Relaxed structures: I4/mmm Hf3Te2(001) on 4H SiC(11-20)

4 cells of Hf3Te2(001) on 1 of SiC(11-20), with [1-10] along [1-100]; the film is strained by +2.3% and −3.3% in the plane and +0.7% along its normal. The learned potential PET-MAD placed the film on the substrate, for up to three pairs of terminations. DFT then relaxed up to 6 Å on each side of the interface, with the rest of the substrate held and the rest of the film rigid, and the same atoms of each slab alone.

The interface (48 C, 24 Hf, 48 Si and 16 Te atoms), relaxed in r2SCAN+rVV10:
136
Lattice="5.3243 0 0 0 10.0628 0 0 0 48" pbc="T T F"
C 2.645 1.851 6.77
C 2.679 6.88 6.774
C 0.902 4.351 6.851
C 4.418 9.383 6.853
Si 2.85 0.123 7.012
Si 1.081 2.62 7.039
Si 2.468 5.153 7.015
Si 4.242 7.652 7.041
C 5.302 1.866 8.308
Si 3.545 2.509 8.261
C 3.55 4.388 8.306
Si 5.302 5.022 8.287
C 0.02 6.898 8.308
Si 1.777 7.544 8.262
C 1.769 9.423 8.305
Si 0.018 10.053 8.289
C 2.665 1.886 9.846
C 2.658 6.919 9.845
Si 0.885 2.518 9.876
C 0.871 4.41 9.858
Si 2.649 5.029 9.872
Si 4.438 7.549 9.877
C 4.45 9.441 9.861
Si 2.672 10.06 9.873
C 5.322 1.882 11.397
Si 3.547 2.513 11.39
C 3.547 4.406 11.394
Si 5.322 5.027 11.396
C 0.002 6.913 11.397
Si 1.776 7.545 11.39
C 1.777 9.437 11.394
Si 0.002 10.059 11.397
C 2.662 1.884 12.931
Si 0.887 2.515 12.931
C 0.887 4.407 12.931
Si 2.662 5.03 12.931
C 2.662 6.916 12.931
Si 4.437 7.546 12.931
C 4.437 9.438 12.931
Si 2.662 10.062 12.931
C 0 1.884 14.468
Si 3.549 2.515 14.468
C 3.549 4.407 14.468
Si 0 5.03 14.468
C 0 6.916 14.468
Si 1.775 7.546 14.468
C 1.775 9.438 14.468
Si 0 10.062 14.468
C 2.662 1.884 16.005
Si 0.887 2.515 16.005
C 0.887 4.407 16.005
Si 2.662 5.03 16.005
C 2.662 6.916 16.005
Si 4.437 7.546 16.005
C 4.437 9.438 16.005
Si 2.662 10.062 16.005
C 0 1.884 17.542
Si 3.549 2.515 17.542
C 3.549 4.407 17.542
Si 0 5.03 17.542
C 0 6.916 17.542
Si 1.775 7.546 17.542
C 1.775 9.438 17.542
Si 0 10.062 17.542
C 2.659 1.882 19.076
Si 0.884 2.513 19.085
C 0.885 4.406 19.082
Si 2.659 5.029 19.074
C 2.665 6.913 19.076
Si 4.44 7.545 19.085
C 4.44 9.437 19.082
Si 2.666 10.06 19.074
Si 0.017 0.001 20.61
C 0.003 1.888 20.625
Si 3.549 2.518 20.606
C 3.534 4.408 20.601
Si 5.308 5.032 20.61
C 5.321 6.919 20.625
Si 1.776 7.549 20.606
C 1.791 9.439 20.601
C 2.641 1.863 22.157
Si 0.879 2.509 22.21
C 0.885 4.391 22.172
Si 2.643 5.017 22.169
C 2.684 6.894 22.157
Si 4.445 7.54 22.21
C 4.439 9.422 22.172
Si 2.681 10.048 22.169
Si 0.155 0.089 23.529
Si 3.694 2.59 23.492
Si 5.17 5.12 23.53
Si 1.631 7.621 23.492
C 3.559 4.349 23.593
C 1.766 9.381 23.594
C 5.313 1.858 23.709
C 0.011 6.889 23.709
Te 2.647 1.851 26.171
Te 0.102 4.374 26.235
Te 2.679 6.883 26.17
Te 5.223 9.405 26.235
Hf 0.011 1.87 27.505
Hf 2.742 4.378 27.506
Hf 5.315 6.901 27.505
Hf 2.583 9.41 27.506
Hf 2.682 1.865 29.249
Hf 2.644 6.896 29.249
Hf 0.096 4.392 29.262
Hf 5.23 9.424 29.262
Hf 0.001 1.868 30.98
Hf 2.663 4.384 30.98
Hf 0.001 6.899 30.98
Hf 2.663 9.415 30.98
Te 2.66 1.867 32.31
Te 5.322 4.383 32.31
Te 2.66 6.898 32.31
Te 5.322 9.414 32.31
Te 0 1.867 35.424
Te 2.662 4.383 35.424
Te 0 6.899 35.424
Te 2.662 9.414 35.424
Hf 2.666 1.868 36.755
Hf 0.004 4.383 36.755
Hf 2.666 6.899 36.755
Hf 0.004 9.415 36.755
Hf 0.005 1.866 38.458
Hf 2.667 4.381 38.458
Hf 0.005 6.897 38.458
Hf 2.667 9.413 38.458
Hf 2.665 1.866 40.143
Hf 0.003 4.382 40.143
Hf 2.665 6.898 40.143
Hf 0.003 9.414 40.143
Te 0.004 1.866 41.48
Te 2.666 4.382 41.48
Te 0.004 6.898 41.48
Te 2.666 9.413 41.48

The strained slab of I4/mmm Hf3Te2(001) alone (24 Hf and 16 Te atoms), relaxed in r2SCAN+rVV10:
40
Lattice="5.3243 0 0 0 10.0628 0 0 0 28.8" pbc="T T F"
Te 2.666 1.888 6.715
Te 0.004 4.404 6.715
Te 2.665 6.919 6.715
Te 0.003 9.435 6.715
Hf 0.004 1.888 8.054
Hf 2.666 4.404 8.054
Hf 0.003 6.919 8.054
Hf 2.665 9.435 8.054
Hf 2.666 1.888 9.777
Hf 0.005 4.404 9.777
Hf 2.664 6.919 9.777
Hf 0.002 9.435 9.777
Hf 0.003 1.888 11.513
Hf 2.666 4.404 11.513
Hf 0.003 6.92 11.513
Hf 2.666 9.435 11.513
Te 2.663 1.887 12.844
Te 0.001 4.403 12.844
Te 2.663 6.919 12.844
Te 0.001 9.434 12.844
Te 0.003 1.887 15.957
Te 2.665 4.403 15.957
Te 0.003 6.919 15.957
Te 2.665 9.434 15.957
Hf 2.669 1.888 17.288
Hf 0.007 4.404 17.288
Hf 2.669 6.919 17.288
Hf 0.007 9.435 17.288
Hf 0.008 1.886 18.991
Hf 2.67 4.402 18.991
Hf 0.008 6.917 18.991
Hf 2.67 9.433 18.991
Hf 2.667 1.887 20.677
Hf 0.005 4.402 20.677
Hf 2.667 6.918 20.677
Hf 0.005 9.434 20.677
Te 0.006 1.886 22.014
Te 2.669 4.402 22.014
Te 0.006 6.918 22.014
Te 2.669 9.433 22.014
